Relaxed crystal structures

Ga2TeSe2 (I41md), relaxed in HSEsol:
{"group": "I4_1md", "cell": {"a": 7.249, "c": 10.713}, "sites": [["Ga", "8b", 0, 0.2252, 0], ["Te", "4a", 0, 0, 0.6017], ["Se", "8b", 0, 0.2504, 0.224]]}

LiGaSe2 (I-42d), relaxed in HSEsol:
{"group": "I-42d", "cell": {"a": 5.825, "c": 10.733}, "sites": [["Li", "4a", 0, 0, 0], ["Ga", "4b", 0, 0, 0.5], ["Se", "8d", 0.268, 0.25, 0.125]]}

MgGa2Se4 (I-4), relaxed in HSEsol:
{"group": "I-4", "cell": {"a": 5.706, "c": 10.687}, "sites": [["Mg", "2a", 0, 0, 0], ["Ga", "2b", 0, 0, 0.5], ["Ga", "2c", 0, 0.5, 0.25], ["Se", "8g", 0.2692, 0.2565, 0.1359]]}

Mg4TeSe3 (I-42m), relaxed in HSEsol:
{"group": "I-42m", "cell": {"a": 6.046, "c": 12.041}, "sites": [["Te", "2a", 0, 0, 0], ["Se", "2b", 0, 0, 0.5], ["Se", "4d", 0, 0.5, 0.25], ["Mg", "8i", 0.2634, 0.2634, 0.1305]]}

Li5GaSe4 (I-42m), relaxed in HSEsol:
{"group": "I-42m", "cell": {"a": 5.807, "c": 11.718}, "sites": [["Ga", "2a", 0, 0, 0], ["Li", "2b", 0, 0, 0.5], ["Li", "4d", 0, 0.5, 0.25], ["Li", "4e", 0, 0, 0.2578], ["Se", "8i", 0.2346, 0.2346, 0.1244]]}

Li5GaSe4 (I-42m), relaxed in HSEsol:
{"group": "I-42m", "cell": {"a": 5.893, "c": 11.829}, "sites": [["Ga", "2a", 0, 0, 0], ["Li", "2b", 0, 0, 0.5], ["Li", "4d", 0, 0.5, 0.25], ["Li", "4c", 0, 0.5, 0], ["Se", "8i", 0.2364, 0.2364, 0.1177]]}

Li5GaSe4 (P-42m), relaxed in HSEsol:
{"group": "P-42m", "cell": {"a": 5.871, "c": 5.935}, "sites": [["Ga", "1a", 0, 0, 0], ["Li", "1d", 0.5, 0.5, 0], ["Li", "2e", 0.5, 0, 0], ["Li", "2f", 0.5, 0, 0.5], ["Se", "4n", 0.2385, 0.2385, 0.2344]]}

Li5GaSe4 (P-42m), relaxed in HSEsol:
{"group": "P-42m", "cell": {"a": 5.974, "c": 5.931}, "sites": [["Ga", "1a", 0, 0, 0], ["Li", "1c", 0, 0, 0.5], ["Li", "2e", 0.5, 0, 0], ["Li", "2f", 0.5, 0, 0.5], ["Se", "4n", 0.233, 0.233, 0.2367]]}

Li5GaSe4 (Pm), relaxed in HSEsol:
{"group": "Pm", "cell": {"a": 7.283, "b": 3.982, "c": 6.568, "beta": 92.37}, "sites": [["Ga", "1a", 0.005, 0, 0.88], ["Li", "1b", 0.4864, 0.5, 0.8731], ["Li", "1a", 0.3414, 0, 0.143], ["Li", "1b", 0.8226, 0.5, 0.1504], ["Li", "1a", 0.6722, 0, 0.4194], ["Li", "1b", 0.214, 0.5, 0.4712], ["Se", "1a", 0.0092, 0, 0.2457], ["Se", "1b", 0.5079, 0.5, 0.2632], ["Se", "1a", 0.2984, 0, 0.7417], ["Se", "1b", 0.8309, 0.5, 0.7545]]}
